Relaxed structures from a DFT study of Si substituting for Co at the Σ3 (112)[1-10] symmetric tilt grain boundary in fluorite CoSi2

They can include metastable forms and reference structures, such as a clean host or a free molecule. Learned potentials proposed many of the starting structures, and made any amorphous part.

A periodic cell (Co65Si133), relaxed in r2SCAN with the first 27 atoms held:
198
Lattice="11.276 0 0 0 9.2068 0 0 0 24.1439" pbc="T T T"
Si 0.94 2.665 0.966
Si 4.698 2.665 0.966
Si 8.457 2.665 0.966
Co 0.94 4.941 1.145
Co 4.698 4.941 1.145
Co 8.457 4.941 1.145
Si 0.94 7.253 1.174
Si 4.698 7.253 1.174
Si 8.457 7.253 1.174
Si 0.94 2.049 22.768
Si 4.698 2.049 22.768
Si 8.457 2.049 22.768
Si 0.94 6.707 22.861
Si 4.698 6.707 22.861
Si 8.457 6.707 22.861
Co 0.94 4.336 22.952
Co 4.698 4.336 22.952
Co 8.457 4.336 22.952
Si 2.819 5.311 23.992
Si 6.578 5.311 23.992
Si 10.336 5.311 23.992
Co 2.819 7.699 24.004
Co 6.578 7.699 24.004
Co 10.336 7.699 24.004
Si 2.819 0.884 24.141
Si 6.578 0.884 24.141
Si 10.336 0.884 24.141
Co 6.577 1.849 2.004
Co 10.337 1.848 2.004
Co 2.819 1.85 2.002
Si 2.818 8.72 2.091
Si 6.579 8.719 2.089
Si 10.334 8.719 2.09
Si 2.819 4.177 2.198
Si 6.579 4.172 2.203
Si 10.335 4.171 2.203
Si 0.937 1.125 3.186
Si 4.7 1.125 3.186
Si 8.457 1.123 3.191
Co 0.937 8.047 3.244
Co 4.7 8.048 3.243
Co 8.456 8.048 3.243
Si 0.936 5.713 3.259
Si 4.701 5.713 3.259
Si 8.456 5.708 3.263
Si 2.818 2.63 4.233
Si 6.582 2.615 4.253
Si 10.331 2.615 4.253
Co 2.819 4.937 4.341
Co 6.58 4.931 4.34
Co 10.333 4.931 4.34
Si 2.818 7.246 4.333
Si 6.582 7.237 4.333
Si 10.33 7.236 4.332
Co 0.942 1.867 5.365
Co 4.695 1.867 5.366
Co 8.456 1.862 5.362
Si 0.936 4.181 5.393
Si 4.703 4.182 5.393
Si 8.457 4.161 5.418
Si 0.919 8.754 5.405
Si 4.716 8.754 5.404
Si 8.455 8.761 5.411
Si 2.818 1.055 6.314
Si 6.596 1.078 6.448
Si 10.317 1.078 6.447
Si 2.815 5.703 6.49
Si 6.581 5.684 6.507
Si 10.327 5.684 6.507
Co 2.817 8.011 6.516
Co 6.576 7.989 6.508
Co 10.334 7.989 6.508
Si 0.812 2.662 7.476
Si 4.819 2.662 7.477
Si 8.454 2.611 7.557
Co 0.939 4.909 7.602
Co 4.693 4.908 7.602
Co 8.454 4.918 7.604
Si 0.92 7.206 7.576
Si 4.714 7.205 7.575
Si 8.455 7.214 7.589
Si 2.815 1.842 8.624
Si 6.585 8.731 8.648
Si 10.322 8.731 8.649
Co 6.556 1.838 8.652
Co 10.352 1.839 8.651
Si 6.593 4.156 8.69
Si 10.315 4.157 8.69
Si 2.816 4.28 8.669
Si 2.816 8.607 8.669
Si 8.454 1.067 9.714
Si 0.826 1.005 9.809
Si 4.805 1.005 9.808
Si 0.916 5.616 9.774
Si 4.713 5.616 9.775
Si 8.453 5.621 9.765
Co 0.949 7.97 9.798
Co 4.681 7.969 9.798
Co 8.453 7.985 9.801
Si 2.815 7.123 10.746
Si 6.579 7.156 10.702
Si 10.327 7.156 10.702
Si 6.597 2.511 10.826
Si 10.308 2.511 10.825
Co 2.814 4.833 10.858
Co 6.579 4.869 10.887
Co 10.325 4.869 10.887
Si 2.813 2.53 10.977
Si 8.453 3.945 11.95
Si 0.903 3.952 11.941
Si 4.726 3.952 11.94
Co 0.94 1.571 11.997
Co 4.686 1.572 11.996
Co 8.452 1.581 11.988
Si 0.931 8.38 12.043
Si 4.7 8.379 12.043
Si 8.454 8.406 12.032
Si 2.814 6.555 13.085
Si 6.573 6.604 13.052
Si 10.331 6.604 13.052
Co 2.815 4.267 13.222
Si 2.812 1.962 13.345
Si 6.571 2.014 13.286
Si 10.331 2.015 13.286
Co 6.579 4.336 13.258
Co 10.327 4.337 13.259
Co 0.938 7.394 14.075
Co 4.691 7.394 14.074
Co 8.452 7.418 14.063
Si 0.929 0.511 14.189
Si 4.697 0.511 14.188
Si 8.452 0.533 14.172
Si 0.944 5.066 14.296
Si 4.685 5.066 14.296
Si 8.452 5.089 14.305
Co 6.57 1.191 15.341
Co 10.333 1.191 15.341
Si 2.815 8.098 15.279
Si 6.574 8.114 15.269
Si 10.331 8.114 15.27
Co 2.813 1.166 15.372
Si 2.815 3.516 15.364
Si 6.574 3.53 15.364
Si 10.332 3.53 15.365
Si 0.936 6.611 16.331
Si 4.694 6.611 16.331
Si 8.453 6.622 16.326
Si 0.933 1.984 16.447
Si 4.694 1.984 16.447
Si 8.452 1.992 16.437
Co 0.939 4.296 16.433
Co 4.691 4.296 16.433
Co 8.453 4.305 16.437
Co 2.815 7.341 17.436
Co 6.574 7.351 17.427
Co 10.333 7.35 17.428
Si 2.816 0.438 17.523
Si 6.574 0.447 17.503
Si 10.334 0.447 17.503
Si 2.815 5.044 17.512
Si 6.57 5.049 17.509
Si 10.336 5.049 17.508
Si 0.935 8.112 18.525
Si 4.696 8.111 18.525
Si 8.453 8.114 18.523
Co 0.934 1.207 18.61
Co 4.697 1.206 18.61
Co 8.454 1.209 18.601
Si 0.937 3.508 18.591
Si 4.696 3.508 18.591
Si 8.455 3.51 18.591
Si 2.818 6.563 19.61
Si 6.577 6.567 19.604
Si 10.336 6.567 19.605
Si 2.816 1.968 19.694
Si 6.576 1.97 19.692
Si 10.331 1.97 19.692
Co 2.817 4.258 19.684
Co 6.575 4.261 19.682
Co 10.334 4.261 19.682
Si 0.939 0.433 20.738
Si 4.7 0.433 20.738
Si 8.457 0.435 20.733
Si 0.938 5.042 20.745
Si 4.696 5.042 20.745
Si 8.454 5.043 20.744
Co 0.939 7.334 20.691
Co 4.699 7.333 20.691
Co 8.457 7.335 20.689
Si 2.819 8.104 21.721
Si 6.578 8.105 21.721
Si 10.336 8.105 21.721
Si 2.819 3.574 21.839
Si 6.578 3.575 21.839
Si 10.336 3.575 21.839
Co 2.819 1.175 21.915
Co 6.579 1.176 21.914
Co 10.336 1.176 21.914

A periodic cell (Co65Si133), relaxed in r2SCAN with the first 27 atoms held:
198
Lattice="11.276 0 0 0 9.2068 0 0 0 24.1439" pbc="T T T"
Si 0.94 2.665 0.966
Si 4.698 2.665 0.966
Si 8.457 2.665 0.966
Co 0.94 4.941 1.145
Co 4.698 4.941 1.145
Co 8.457 4.941 1.145
Si 0.94 7.253 1.174
Si 4.698 7.253 1.174
Si 8.457 7.253 1.174
Si 0.94 2.049 22.768
Si 4.698 2.049 22.768
Si 8.457 2.049 22.768
Si 0.94 6.707 22.861
Si 4.698 6.707 22.861
Si 8.457 6.707 22.861
Co 0.94 4.336 22.952
Co 4.698 4.336 22.952
Co 8.457 4.336 22.952
Si 2.819 5.311 23.992
Si 6.578 5.311 23.992
Si 10.336 5.311 23.992
Co 2.819 7.699 24.004
Co 6.578 7.699 24.004
Co 10.336 7.699 24.004
Si 2.819 0.884 24.141
Si 6.578 0.884 24.141
Si 10.336 0.884 24.141
Co 2.819 1.848 1.996
Co 6.578 1.849 1.997
Co 10.336 1.85 1.996
Si 2.818 8.72 2.091
Si 6.578 8.72 2.09
Si 10.335 8.72 2.09
Si 2.819 4.171 2.202
Si 6.578 4.172 2.204
Si 10.336 4.172 2.204
Si 0.938 1.124 3.181
Si 4.698 1.124 3.18
Si 8.456 1.126 3.185
Co 0.937 8.047 3.241
Co 4.698 8.047 3.241
Co 8.456 8.049 3.242
Si 0.938 5.711 3.264
Si 4.698 5.711 3.264
Si 8.456 5.712 3.265
Si 2.818 2.615 4.244
Si 6.578 2.616 4.246
Si 10.334 2.616 4.245
Co 2.818 4.929 4.338
Co 6.577 4.931 4.341
Co 10.334 4.931 4.341
Si 2.817 7.238 4.332
Si 6.577 7.241 4.337
Si 10.334 7.241 4.337
Co 0.938 1.867 5.339
Co 4.699 1.867 5.339
Co 8.457 1.871 5.347
Si 0.938 4.166 5.409
Si 4.697 4.165 5.408
Si 8.456 4.17 5.414
Si 0.936 8.77 5.409
Si 4.699 8.77 5.409
Si 8.456 8.772 5.41
Si 2.818 1.093 6.424
Si 6.576 1.097 6.432
Si 10.336 1.097 6.432
Si 2.817 5.696 6.499
Si 6.575 5.699 6.504
Si 10.334 5.699 6.503
Co 2.817 7.997 6.495
Co 6.578 8.001 6.504
Co 10.333 8.001 6.504
Si 0.937 2.626 7.517
Si 4.693 2.625 7.517
Si 8.453 2.633 7.525
Co 0.938 4.93 7.59
Co 4.695 4.93 7.59
Co 8.455 4.94 7.596
Si 0.938 7.226 7.577
Si 4.696 7.225 7.576
Si 8.455 7.234 7.594
Co 2.816 1.848 8.595
Co 6.569 1.853 8.607
Co 10.338 1.854 8.607
Si 2.814 8.752 8.629
Si 6.573 8.755 8.641
Si 10.331 8.755 8.641
Si 2.817 4.152 8.652
Si 6.575 4.151 8.655
Si 10.334 4.151 8.656
Si 8.453 1.091 9.634
Si 0.937 1.072 9.655
Si 4.694 1.071 9.655
Si 0.933 5.607 9.749
Si 4.696 5.606 9.749
Si 8.453 5.616 9.754
Co 0.936 7.989 9.789
Co 4.689 7.987 9.788
Co 8.451 8.015 9.823
Si 2.815 2.502 10.72
Si 2.813 7.135 10.663
Si 6.571 7.141 10.678
Si 10.331 7.142 10.678
Si 6.57 2.488 10.765
Si 10.336 2.489 10.765
Co 2.813 4.854 10.878
Co 6.575 4.854 10.865
Co 10.329 4.854 10.865
Co 0.939 1.531 11.95
Co 4.69 1.532 11.949
Co 8.453 1.514 11.915
Si 0.94 3.906 11.929
Si 4.688 3.907 11.928
Si 8.451 3.889 11.93
Si 0.926 8.333 12
Si 4.704 8.335 11.998
Si 8.452 8.342 12.048
Si 2.813 6.556 13.006
Si 6.57 6.59 13.036
Si 10.331 6.589 13.036
Si 2.815 2.034 13.16
Si 6.615 2.029 13.227
Si 10.291 2.027 13.228
Co 6.571 4.327 13.223
Co 10.332 4.326 13.222
Co 2.814 4.306 13.263
Si 4.803 0.503 14.049
Si 0.826 0.502 14.051
Si 8.452 0.518 14.146
Co 0.945 7.422 14.06
Co 4.679 7.424 14.059
Co 8.451 7.393 14.07
Si 0.913 5.09 14.277
Si 4.714 5.091 14.277
Si 8.452 5.071 14.28
Co 6.561 1.19 15.306
Co 10.342 1.19 15.307
Si 6.591 3.544 15.327
Si 10.312 3.544 15.326
Si 2.813 7.954 15.261
Si 6.583 8.099 15.268
Si 10.319 8.1 15.268
Si 2.814 1.177 15.368
Si 2.814 3.659 15.359
Si 0.915 6.598 16.338
Si 4.714 6.598 16.337
Si 8.453 6.602 16.325
Si 8.451 1.981 16.418
Co 0.934 4.288 16.424
Co 4.694 4.289 16.425
Co 8.453 4.289 16.421
Si 0.802 2.04 16.49
Si 4.826 2.04 16.49
Co 2.815 7.347 17.426
Co 6.576 7.343 17.424
Co 10.331 7.343 17.425
Si 6.594 0.429 17.49
Si 10.316 0.429 17.491
Si 6.582 5.042 17.509
Si 10.323 5.041 17.509
Si 2.814 5.051 17.532
Si 2.817 0.375 17.658
Si 0.912 8.092 18.534
Si 4.718 8.091 18.534
Si 8.452 8.106 18.526
Co 0.943 1.204 18.584
Co 4.69 1.204 18.583
Co 8.454 1.205 18.589
Si 0.935 3.526 18.606
Si 4.701 3.526 18.606
Si 8.456 3.509 18.585
Si 2.818 6.565 19.614
Si 6.583 6.561 19.609
Si 10.329 6.56 19.61
Si 2.815 1.982 19.713
Si 6.578 1.968 19.686
Si 10.328 1.968 19.686
Co 2.818 4.26 19.687
Co 6.578 4.259 19.683
Co 10.332 4.259 19.683
Si 0.937 0.434 20.733
Si 4.702 0.434 20.733
Si 8.457 0.436 20.729
Si 8.455 5.041 20.747
Co 0.936 7.333 20.691
Co 4.702 7.334 20.691
Co 8.457 7.336 20.691
Si 0.935 5.044 20.751
Si 4.699 5.044 20.751
Si 2.819 8.104 21.72
Si 6.58 8.107 21.725
Si 10.334 8.107 21.725
Si 2.82 3.578 21.848
Si 6.58 3.576 21.841
Si 10.335 3.576 21.84
Co 2.819 1.173 21.912
Co 6.577 1.181 21.906
Co 10.338 1.18 21.906

A slab (Co65Si133), relaxed in r2SCAN with the first 27 atoms held:
198
Lattice="11.276 0 0 0 9.2068 0 0 0 36.63" pbc="T T F"
Si 0.942 2.056 15.955
Si 4.701 2.056 15.955
Si 8.459 2.056 15.955
Co 0.942 4.343 16.138
Co 4.701 4.343 16.138
Co 8.459 4.343 16.138
Si 0.942 6.712 16.061
Si 4.701 6.712 16.061
Si 8.459 6.712 16.061
Si 2.821 5.323 17.182
Si 6.58 5.323 17.182
Si 10.339 5.323 17.182
Co 2.821 7.716 17.198
Co 6.58 7.716 17.198
Co 10.339 7.716 17.198
Si 2.821 0.9 17.333
Si 6.58 0.9 17.333
Si 10.339 0.9 17.333
Si 0.942 2.677 18.299
Si 4.701 2.677 18.299
Si 8.459 2.677 18.299
Co 0.942 4.953 18.475
Co 4.701 4.953 18.475
Co 8.459 4.953 18.475
Si 0.942 7.269 18.515
Si 4.701 7.269 18.515
Si 8.459 7.269 18.515
Co 6.574 4.128 6.504
Co 10.552 3.868 6.635
Si 10.347 6.192 6.564
Si 2.891 6.408 6.557
Si 6.647 6.363 6.557
Si 0.915 2.298 6.97
Si 0.936 0.037 7.238
Co 0.966 7.092 7.323
Si 8.513 4.835 7.429
Co 8.531 7.195 7.422
Co 4.724 7.261 7.409
Si 4.703 0.335 7.499
Si 8.474 0.288 7.514
Si 1.023 4.885 7.517
Si 4.738 4.966 7.451
Co 10.461 1.21 8.339
Co 2.662 1.256 8.295
Co 6.585 1.164 8.447
Si 2.822 8.103 8.454
Si 6.618 8.059 8.46
Si 10.379 8.06 8.453
Si 6.599 3.421 8.598
Si 2.817 3.499 8.551
Si 10.317 3.457 8.747
Si 4.661 1.913 9.531
Si 8.484 1.901 9.557
Co 4.676 4.223 9.597
Si 0.948 6.546 9.581
Si 4.712 6.534 9.578
Si 8.464 6.511 9.591
Si 0.942 1.973 9.678
Co 8.45 4.223 9.679
Co 0.962 4.267 9.708
Si 2.804 0.448 10.591
Si 6.579 0.422 10.629
Si 10.355 0.434 10.601
Co 6.582 7.313 10.637
Co 10.352 7.346 10.627
Co 2.825 7.358 10.619
Si 2.847 5.048 10.71
Si 6.557 5.003 10.678
Si 10.338 5.049 10.721
Co 4.682 1.18 11.719
Co 8.473 1.171 11.736
Si 0.95 8.093 11.732
Si 4.706 8.095 11.717
Si 8.461 8.088 11.712
Co 0.944 1.174 11.77
Si 0.945 3.484 11.839
Si 4.699 3.477 11.772
Si 8.451 3.466 11.819
Si 6.575 1.935 12.831
Si 6.579 6.548 12.815
Si 2.824 6.567 12.804
Si 10.338 6.56 12.813
Si 2.825 1.945 12.86
Si 10.336 1.939 12.861
Co 6.568 4.241 12.867
Co 10.334 4.244 12.878
Co 2.833 4.251 12.87
Si 0.942 0.431 13.919
Si 4.699 0.44 13.892
Si 8.46 0.434 13.9
Si 0.945 5.04 13.934
Si 4.702 5.043 13.933
Si 8.451 5.037 13.93
Co 0.943 7.327 13.893
Co 4.703 7.336 13.887
Co 8.458 7.329 13.887
Si 2.823 8.109 14.909
Si 6.582 8.112 14.908
Si 10.338 8.107 14.91
Si 2.824 3.576 15.031
Si 6.578 3.574 15.027
Si 10.337 3.575 15.036
Co 2.823 1.181 15.096
Co 6.579 1.187 15.081
Co 10.338 1.179 15.098
Co 2.821 1.869 19.335
Co 6.58 1.87 19.336
Co 10.338 1.869 19.335
Si 2.821 8.741 19.431
Si 6.58 8.741 19.431
Si 10.339 8.741 19.431
Si 2.821 4.193 19.541
Si 6.58 4.193 19.542
Si 10.338 4.193 19.542
Si 0.942 1.148 20.528
Si 4.7 1.148 20.528
Si 8.459 1.148 20.528
Si 0.942 5.734 20.593
Si 4.701 5.734 20.593
Si 8.459 5.734 20.593
Co 0.942 8.071 20.587
Co 4.7 8.07 20.587
Co 8.459 8.07 20.586
Si 2.822 2.646 21.592
Si 6.581 2.646 21.592
Si 10.339 2.646 21.592
Co 2.821 4.965 21.674
Co 6.579 4.964 21.675
Co 10.338 4.965 21.675
Si 2.821 7.27 21.682
Si 6.579 7.27 21.681
Si 10.338 7.27 21.681
Co 0.942 1.901 22.687
Co 4.701 1.901 22.687
Co 8.459 1.901 22.687
Si 0.941 4.194 22.744
Si 4.699 4.194 22.745
Si 8.458 4.194 22.745
Si 0.942 8.809 22.756
Si 4.701 8.809 22.756
Si 8.46 8.809 22.756
Si 2.82 1.143 23.799
Si 6.579 1.143 23.799
Si 10.337 1.143 23.799
Si 2.823 5.734 23.842
Si 6.582 5.734 23.842
Si 10.341 5.734 23.842
Co 2.821 8.044 23.847
Co 6.58 8.044 23.846
Co 10.338 8.044 23.846
Si 0.944 2.656 24.878
Si 4.702 2.656 24.879
Si 8.461 2.656 24.879
Co 0.944 4.951 24.911
Co 4.703 4.951 24.911
Co 8.462 4.951 24.911
Si 0.941 7.253 24.913
Si 4.7 7.253 24.913
Si 8.459 7.253 24.913
Co 2.823 1.887 25.983
Co 6.581 1.887 25.983
Co 10.34 1.887 25.983
Si 2.823 4.197 26.007
Si 6.582 4.197 26.007
Si 10.34 4.197 26.007
Si 2.821 8.791 26.012
Si 6.58 8.791 26.012
Si 10.339 8.791 26.012
Si 0.943 1.138 27.056
Si 4.701 1.138 27.056
Si 8.46 1.138 27.056
Si 0.946 5.714 27.058
Si 4.704 5.714 27.058
Si 8.463 5.714 27.058
Co 0.94 8.016 27.099
Co 4.699 8.016 27.099
Co 8.457 8.016 27.098
Si 2.825 2.68 28.142
Si 6.584 2.679 28.142
Si 10.342 2.679 28.142
Co 2.825 4.986 28.184
Co 6.584 4.986 28.184
Co 10.342 4.986 28.184
Si 2.819 7.228 28.189
Si 6.577 7.228 28.189
Si 10.335 7.228 28.189
Si 0.945 4.138 29.14
Si 4.704 4.138 29.14
Si 8.463 4.137 29.14
Si 8.466 8.849 29.146
Si 0.949 8.85 29.146
Si 4.708 8.85 29.146
Co 0.947 1.87 29.246
Co 4.705 1.871 29.246
Co 8.464 1.869 29.247
Si 2.827 1.106 30.136
Si 6.585 1.106 30.136
Si 10.344 1.106 30.136

A slab (Co65Si133), relaxed in r2SCAN with the first 27 atoms held:
198
Lattice="11.276 0 0 0 9.2068 0 0 0 36.63" pbc="T T F"
Si 0.942 2.056 15.955
Si 4.701 2.056 15.955
Si 8.459 2.056 15.955
Co 0.942 4.343 16.138
Co 4.701 4.343 16.138
Co 8.459 4.343 16.138
Si 0.942 6.712 16.061
Si 4.701 6.712 16.061
Si 8.459 6.712 16.061
Si 2.821 5.323 17.182
Si 6.58 5.323 17.182
Si 10.339 5.323 17.182
Co 2.821 7.716 17.198
Co 6.58 7.716 17.198
Co 10.339 7.716 17.198
Si 2.821 0.9 17.333
Si 6.58 0.9 17.333
Si 10.339 0.9 17.333
Si 0.942 2.677 18.299
Si 4.701 2.677 18.299
Si 8.459 2.677 18.299
Co 0.942 4.953 18.475
Co 4.701 4.953 18.475
Co 8.459 4.953 18.475
Si 0.942 7.269 18.515
Si 4.701 7.269 18.515
Si 8.459 7.269 18.515
Si 2.829 3.953 6.185
Co 6.588 4.152 6.49
Co 10.348 4.152 6.489
Si 6.596 6.386 6.546
Si 10.335 6.387 6.545
Si 2.828 6.473 6.473
Si 8.467 4.939 7.443
Co 0.953 7.234 7.397
Co 4.702 7.234 7.399
Co 8.466 7.258 7.424
Si 0.929 0.296 7.505
Si 4.722 0.296 7.508
Si 8.462 0.333 7.502
Si 0.954 4.939 7.454
Si 4.704 4.938 7.455
Co 2.826 1.19 8.435
Co 6.577 1.196 8.446
Co 10.351 1.196 8.445
Si 2.827 8.081 8.48
Si 6.583 8.082 8.475
Si 10.348 8.082 8.474
Si 2.825 3.458 8.597
Si 6.588 3.453 8.588
Si 10.333 3.453 8.587
Si 0.95 1.939 9.581
Si 4.702 1.94 9.582
Si 8.465 1.936 9.581
Co 0.952 4.245 9.63
Co 4.697 4.247 9.632
Co 8.463 4.245 9.645
Si 0.947 6.541 9.576
Si 4.703 6.543 9.577
Si 8.462 6.537 9.585
Si 2.825 0.435 10.629
Si 6.581 0.436 10.631
Si 10.344 0.436 10.63
Co 6.581 7.33 10.646
Co 10.346 7.329 10.645
Si 2.825 5.028 10.696
Si 6.578 5.022 10.683
Si 10.35 5.022 10.682
Co 2.824 7.337 10.65
Si 0.945 8.102 11.718
Si 4.705 8.103 11.718
Si 8.464 8.098 11.717
Co 0.949 1.185 11.755
Co 4.7 1.186 11.755
Co 8.463 1.179 11.757
Si 0.944 3.482 11.788
Si 4.699 3.483 11.789
Si 8.459 3.475 11.796
Si 2.821 6.554 12.82
Si 6.581 6.552 12.817
Si 10.337 6.551 12.817
Si 2.824 1.949 12.858
Si 6.582 1.946 12.854
Si 10.342 1.947 12.854
Co 2.822 4.247 12.872
Co 6.582 4.246 12.868
Co 10.338 4.246 12.868
Si 0.942 0.437 13.909
Si 4.7 0.437 13.908
Si 8.46 0.435 13.909
Si 0.942 5.037 13.927
Si 4.702 5.037 13.927
Si 8.46 5.037 13.929
Co 0.941 7.331 13.889
Co 4.702 7.331 13.889
Co 8.46 7.33 13.889
Si 2.822 8.11 14.909
Si 6.582 8.11 14.91
Si 10.339 8.111 14.91
Si 2.821 3.574 15.03
Si 6.58 3.575 15.028
Si 10.338 3.575 15.028
Co 2.822 1.182 15.096
Co 6.58 1.183 15.093
Co 10.339 1.184 15.093
Co 2.821 1.869 19.336
Co 6.58 1.869 19.336
Co 10.338 1.869 19.336
Si 2.821 8.741 19.43
Si 6.58 8.741 19.431
Si 10.339 8.741 19.431
Si 2.821 4.193 19.542
Si 6.58 4.193 19.542
Si 10.338 4.193 19.542
Si 0.942 1.148 20.528
Si 4.701 1.148 20.528
Si 8.459 1.148 20.529
Si 0.942 5.734 20.593
Si 4.701 5.734 20.593
Si 8.459 5.734 20.593
Co 0.942 8.07 20.587
Co 4.7 8.07 20.586
Co 8.459 8.07 20.586
Si 2.822 2.646 21.592
Si 6.581 2.646 21.592
Si 10.339 2.646 21.592
Co 2.821 4.965 21.676
Co 6.579 4.964 21.676
Co 10.338 4.964 21.676
Si 2.821 7.27 21.682
Si 6.579 7.27 21.681
Si 10.338 7.27 21.681
Co 0.942 1.901 22.687
Co 4.701 1.901 22.687
Co 8.459 1.901 22.688
Si 0.941 4.194 22.744
Si 4.699 4.194 22.745
Si 8.458 4.194 22.745
Si 0.942 8.81 22.756
Si 4.701 8.81 22.756
Si 8.46 8.81 22.756
Si 2.82 1.144 23.799
Si 6.579 1.144 23.799
Si 10.337 1.144 23.799
Si 2.823 5.734 23.842
Si 6.582 5.734 23.842
Si 10.341 5.734 23.842
Co 2.821 8.045 23.846
Co 6.579 8.045 23.846
Co 10.338 8.045 23.846
Si 0.944 2.657 24.879
Si 4.702 2.657 24.879
Si 8.461 2.657 24.879
Co 0.944 4.952 24.911
Co 4.703 4.952 24.911
Co 8.461 4.952 24.911
Si 0.941 7.253 24.913
Si 4.7 7.254 24.913
Si 8.458 7.253 24.913
Co 2.822 1.888 25.983
Co 6.581 1.888 25.983
Co 10.34 1.888 25.983
Si 2.823 4.197 26.006
Si 6.582 4.197 26.006
Si 10.34 4.197 26.006
Si 2.821 8.791 26.012
Si 6.58 8.791 26.011
Si 10.338 8.791 26.011
Si 0.942 1.138 27.055
Si 4.701 1.138 27.055
Si 8.46 1.138 27.055
Si 0.945 5.715 27.058
Si 4.704 5.715 27.058
Si 8.463 5.715 27.058
Co 0.94 8.016 27.099
Co 4.699 8.016 27.099
Co 8.457 8.016 27.098
Si 2.825 2.68 28.141
Si 6.584 2.68 28.141
Si 10.342 2.68 28.141
Co 2.825 4.987 28.183
Co 6.584 4.987 28.183
Co 10.342 4.987 28.183
Si 2.818 7.228 28.188
Si 6.577 7.228 28.188
Si 10.335 7.228 28.188
Si 0.945 4.138 29.139
Si 4.704 4.138 29.139
Si 8.463 4.137 29.139
Si 8.466 8.85 29.145
Si 0.949 8.85 29.145
Si 4.708 8.85 29.145
Co 0.947 1.87 29.246
Co 4.705 1.87 29.246
Co 8.464 1.87 29.246
Si 2.827 1.105 30.135
Si 6.585 1.106 30.135
Si 10.344 1.106 30.135
